Relaxed structures: P63/mmc BN(0001) on Fm-3m PbSe(100)

10 cells of BN(0001) on 3 of PbSe(100), with [1-100] along [011]; the film is strained by +4.2% and +0.3% in the plane and +0.6% along its normal. The learned potential PET-MAD placed the film on the substrate, for up to three pairs of terminations. DFT then relaxed up to 6 Å on each side of the interface, with the rest of the substrate held and the rest of the film rigid, and the same atoms of each slab alone.

The interface (60 B, 60 N, 24 Pb and 24 Se atoms), relaxed in r2SCAN+rVV10:
168
Lattice="4.3452 0 0 0 13.0356 0 0 0 56" pbc="T T F"
Se 4.343 4.338 7.13
Se 4.343 8.683 7.13
Se 4.343 13.028 7.13
Pb 2.167 2.171 7.151
Pb 2.167 6.516 7.151
Pb 2.167 10.861 7.151
Pb 4.342 0 10.028
Se 2.168 2.169 10.036
Pb 4.342 4.345 10.028
Se 2.168 6.514 10.036
Pb 4.342 8.69 10.028
Se 2.168 10.859 10.036
Se 0 0 13.237
Pb 2.173 2.173 13.237
Se 0 4.345 13.237
Pb 2.173 6.518 13.237
Se 0 8.69 13.237
Pb 2.173 10.863 13.237
Pb 0 0 16.31
Se 2.173 2.173 16.31
Pb 0 4.345 16.31
Se 2.173 6.518 16.31
Pb 0 8.69 16.31
Se 2.173 10.863 16.31
Se 0 0 19.382
Pb 2.173 2.173 19.382
Se 0 4.345 19.382
Pb 2.173 6.518 19.382
Se 0 8.69 19.382
Pb 2.173 10.863 19.382
Pb 0 0 22.455
Se 2.173 2.173 22.455
Pb 0 4.345 22.455
Se 2.173 6.518 22.455
Pb 0 8.69 22.455
Se 2.173 10.863 22.455
Pb 2.175 2.164 25.643
Se 0.001 4.338 25.648
Pb 2.173 6.511 25.643
Se 0.001 8.686 25.648
Pb 2.175 10.861 25.646
Se 0.001 13.031 25.646
Pb 0.011 4.339 28.542
Pb 0.011 8.684 28.544
Pb 0.01 13.03 28.539
Se 2.175 2.168 28.553
Se 2.172 6.511 28.551
Se 2.174 10.859 28.557
B 0.275 1.26 32.073
N 3.165 1.257 32.071
N 0.99 2.561 32.08
B 2.445 2.558 32.058
B 0.275 3.862 32.076
N 3.162 3.863 32.057
N 0.989 5.168 32.067
B 2.448 5.169 32.065
B 0.273 6.473 32.073
N 3.163 6.472 32.082
N 0.989 7.776 32.069
B 2.446 7.773 32.065
B 0.274 9.079 32.076
N 3.163 9.076 32.057
N 0.989 10.381 32.079
B 2.446 10.381 32.058
B 0.275 11.684 32.073
N 3.163 11.686 32.072
N 0.991 12.991 32.059
B 2.45 12.99 32.067
N 0.306 1.263 35.359
B 3.195 1.263 35.359
B 1.023 2.567 35.359
N 2.48 2.566 35.36
N 0.307 3.871 35.359
B 3.196 3.869 35.359
B 1.024 5.174 35.359
N 2.481 5.173 35.36
N 0.308 6.477 35.359
B 3.196 6.477 35.359
B 1.024 7.78 35.359
N 2.481 7.78 35.359
N 0.307 9.084 35.358
B 3.196 9.084 35.359
B 1.023 10.388 35.358
N 2.481 10.388 35.359
N 0.307 11.692 35.359
B 3.195 11.691 35.358
B 1.023 12.996 35.359
N 2.48 12.995 35.359
B 0.228 1.259 38.62
N 3.117 1.259 38.62
N 0.944 2.563 38.62
B 2.401 2.563 38.62
B 0.228 3.866 38.62
N 3.117 3.866 38.62
N 0.944 5.17 38.62
B 2.401 5.17 38.62
B 0.228 6.473 38.62
N 3.117 6.473 38.62
N 0.944 7.777 38.62
B 2.401 7.777 38.62
B 0.228 9.081 38.62
N 3.117 9.081 38.62
N 0.944 10.384 38.62
B 2.401 10.384 38.62
B 0.228 11.688 38.62
N 3.117 11.688 38.62
N 0.944 12.991 38.62
B 2.401 12.991 38.62
N 0.229 1.26 41.875
B 3.118 1.261 41.875
B 0.945 2.564 41.875
N 2.401 2.564 41.875
N 0.229 3.868 41.875
B 3.118 3.868 41.875
B 0.945 5.171 41.875
N 2.401 5.171 41.875
N 0.229 6.475 41.875
B 3.118 6.475 41.875
B 0.945 7.778 41.875
N 2.401 7.778 41.875
N 0.229 9.082 41.875
B 3.118 9.082 41.875
B 0.945 10.386 41.875
N 2.401 10.385 41.875
N 0.229 11.689 41.875
B 3.118 11.689 41.875
B 0.945 12.993 41.875
N 2.401 12.992 41.875
B 0.22 1.249 45.27
N 3.107 1.249 45.269
N 0.935 2.552 45.269
B 2.392 2.553 45.27
B 0.22 3.856 45.27
N 3.107 3.856 45.269
N 0.935 5.159 45.269
B 2.392 5.16 45.27
B 0.22 6.463 45.27
N 3.107 6.463 45.269
N 0.935 7.766 45.269
B 2.392 7.767 45.27
B 0.22 9.071 45.27
N 3.107 9.07 45.269
N 0.935 10.374 45.269
B 2.392 10.374 45.27
B 0.22 11.678 45.27
N 3.107 11.677 45.269
N 0.935 12.981 45.269
B 2.392 12.981 45.27
N 0.249 1.256 48.642
B 3.138 1.256 48.639
B 0.966 2.56 48.639
N 2.422 2.559 48.642
N 0.249 3.863 48.642
B 3.138 3.863 48.639
B 0.966 5.167 48.639
N 2.422 5.166 48.642
N 0.249 6.47 48.642
B 3.138 6.47 48.639
B 0.966 7.774 48.639
N 2.422 7.774 48.642
N 0.249 9.077 48.642
B 3.138 9.077 48.639
B 0.966 10.381 48.639
N 2.422 10.381 48.642
N 0.249 11.684 48.642
B 3.138 11.684 48.639
B 0.966 12.988 48.639
N 2.422 12.988 48.642

The strained slab of P63/mmc BN(0001) alone (60 B and 60 N atoms), relaxed in r2SCAN+rVV10:
120
Lattice="4.3452 0 0 0 13.0356 0 0 0 30.24" pbc="T T F"
B 0.255 1.241 6.727
N 3.143 1.241 6.725
N 0.971 2.544 6.725
B 2.428 2.544 6.727
B 0.255 3.848 6.727
N 3.143 3.848 6.725
N 0.971 5.151 6.725
B 2.428 5.151 6.727
B 0.256 6.455 6.727
N 3.143 6.455 6.725
N 0.971 7.758 6.725
B 2.428 7.758 6.727
B 0.255 9.062 6.727
N 3.143 9.063 6.725
N 0.971 10.366 6.725
B 2.428 10.366 6.726
B 0.255 11.67 6.727
N 3.143 11.67 6.725
N 0.971 12.973 6.725
B 2.428 12.973 6.727
N 0.273 1.252 10.095
B 3.161 1.252 10.095
B 0.988 2.555 10.095
N 2.445 2.555 10.095
N 0.273 3.859 10.095
B 3.161 3.859 10.095
B 0.988 5.163 10.094
N 2.445 5.163 10.095
N 0.272 6.466 10.095
B 3.161 6.467 10.095
B 0.988 7.77 10.095
N 2.445 7.77 10.095
N 0.272 9.074 10.095
B 3.161 9.074 10.096
B 0.988 10.377 10.095
N 2.445 10.377 10.095
N 0.273 11.68 10.095
B 3.161 11.68 10.095
B 0.988 12.984 10.095
N 2.445 12.984 10.095
B 0.255 1.253 13.494
N 3.143 1.253 13.493
N 0.971 2.557 13.493
B 2.427 2.557 13.494
B 0.255 3.86 13.494
N 3.143 3.86 13.493
N 0.971 5.164 13.493
B 2.427 5.164 13.494
B 0.255 6.468 13.494
N 3.143 6.467 13.493
N 0.971 7.771 13.493
B 2.427 7.771 13.494
B 0.255 9.075 13.494
N 3.143 9.075 13.493
N 0.971 10.378 13.493
B 2.427 10.378 13.494
B 0.255 11.682 13.494
N 3.143 11.682 13.493
N 0.971 12.985 13.493
B 2.427 12.985 13.494
N 0.256 1.254 16.748
B 3.144 1.255 16.748
B 0.972 2.558 16.748
N 2.428 2.558 16.748
N 0.256 3.861 16.748
B 3.144 3.862 16.748
B 0.972 5.165 16.748
N 2.428 5.165 16.748
N 0.256 6.469 16.748
B 3.144 6.469 16.748
B 0.972 7.772 16.748
N 2.428 7.772 16.748
N 0.256 9.076 16.748
B 3.144 9.076 16.748
B 0.972 10.38 16.748
N 2.428 10.379 16.748
N 0.256 11.683 16.748
B 3.144 11.683 16.748
B 0.972 12.987 16.748
N 2.428 12.986 16.748
B 0.246 1.243 20.143
N 3.134 1.243 20.143
N 0.961 2.546 20.143
B 2.419 2.547 20.143
N 3.134 3.85 20.143
B 0.246 3.85 20.143
N 0.961 5.153 20.143
B 2.419 5.154 20.143
B 0.246 6.457 20.143
N 3.134 6.457 20.143
N 0.961 7.761 20.143
B 2.419 7.761 20.143
B 0.246 9.065 20.143
N 3.134 9.064 20.143
N 0.961 10.368 20.143
B 2.419 10.368 20.143
B 0.246 11.672 20.143
N 3.134 11.671 20.143
N 0.961 12.975 20.143
B 2.419 12.975 20.143
N 0.276 1.25 23.515
B 3.165 1.25 23.512
B 0.992 2.554 23.512
N 2.449 2.553 23.515
N 0.276 3.857 23.515
B 3.165 3.857 23.512
B 0.992 5.161 23.512
N 2.449 5.16 23.515
N 0.276 6.464 23.515
B 3.165 6.464 23.512
B 0.992 7.768 23.512
N 2.449 7.768 23.515
N 0.276 9.071 23.515
B 3.165 9.071 23.512
B 0.992 10.375 23.512
N 2.449 10.375 23.515
N 0.276 11.678 23.515
B 3.165 11.678 23.512
B 0.992 12.982 23.512
N 2.449 12.982 23.515
